Relaxed structures: LiLaAg2P2

Films of LiLaAg2P2 with (10-10) faces were cut to different thicknesses. Each has the bulk's composition, and bare surfaces. Indices refer to the conventional cell of the ordered crystal (P-3m1). The in-plane lattice was held at the bulk's, and all atoms relaxed.

The (10-10) surface of LiLaAg2P2 (P-3m1), 3.7 Å film, relaxed in PBEsol (GPAW):
6
Lattice="4.2615 0 0 0 6.9173 0 0 0 15.4605" pbc="T T F"
Ag 0 0.711 6.383
P 0 5.211 6.844
Li 2.131 0 7.73
La 2.131 3.459 7.73
P 0 1.707 8.617
Ag 0 6.206 9.078

The (10-10) surface of LiLaAg2P2 (P-3m1), 7.4 Å film, relaxed in PBEsol (GPAW):
12
Lattice="4.2615 0 0 0 6.9173 0 0 0 19.1511" pbc="T T F"
Ag 0 0.791 6.683
P 0 5.29 6.67
Li 2.131 6.583 7.537
La 2.131 3.596 7.745
P 0 1.848 8.844
Ag 0 5.856 9.186
Ag 2.131 1.061 9.965
P 2.131 5.069 10.307
La 0 3.321 11.406
Li 0 0.335 11.615
P 2.131 1.627 12.481
Ag 2.131 6.126 12.468

The (10-10) surface of LiLaAg2P2 (P-3m1), 11.1 Å film, relaxed in PBEsol (GPAW):
18
Lattice="4.2615 0 0 0 6.9173 0 0 0 22.8418" pbc="T T F"
P 0 5.356 6.587
Ag 0 0.856 6.726
Li 2.131 6.627 7.484
La 2.131 3.668 7.734
P 0 1.964 8.862
Ag 0 5.859 9.071
Ag 2.131 1.101 9.971
P 2.131 5.264 10.315
Li 0 0 11.421
La 0 3.459 11.421
P 2.131 1.653 12.526
Ag 2.131 5.816 12.871
Ag 0 1.058 13.771
P 0 4.953 13.98
La 2.131 3.25 15.107
Li 2.131 0.29 15.358
Ag 0 6.061 16.116
P 0 1.561 16.255

The (10-10) surface of LiLaAg2P2 (P-3m1), 14.8 Å film, relaxed in PBEsol (GPAW):
24
Lattice="4.2615 0 0 0 6.9173 0 0 0 26.5325" pbc="T T F"
P 0 5.382 6.562
Ag 0 0.875 6.757
Li 2.131 6.642 7.496
La 2.131 3.686 7.707
P 0 2.005 8.881
Ag 0 5.874 9.051
Ag 2.131 1.153 9.999
P 2.131 5.283 10.254
Li 0 0.068 11.402
La 0 3.517 11.435
P 2.131 1.734 12.552
Ag 2.131 5.85 12.727
Ag 0 1.067 13.805
P 0 5.183 13.98
La 2.131 3.4 15.097
Li 2.131 6.849 15.13
P 0 1.634 16.278
Ag 0 5.765 16.533
Ag 2.131 1.043 17.482
P 2.131 4.912 17.652
La 0 3.231 18.826
Li 0 0.275 19.037
Ag 2.131 6.042 19.775
P 2.131 1.536 19.97
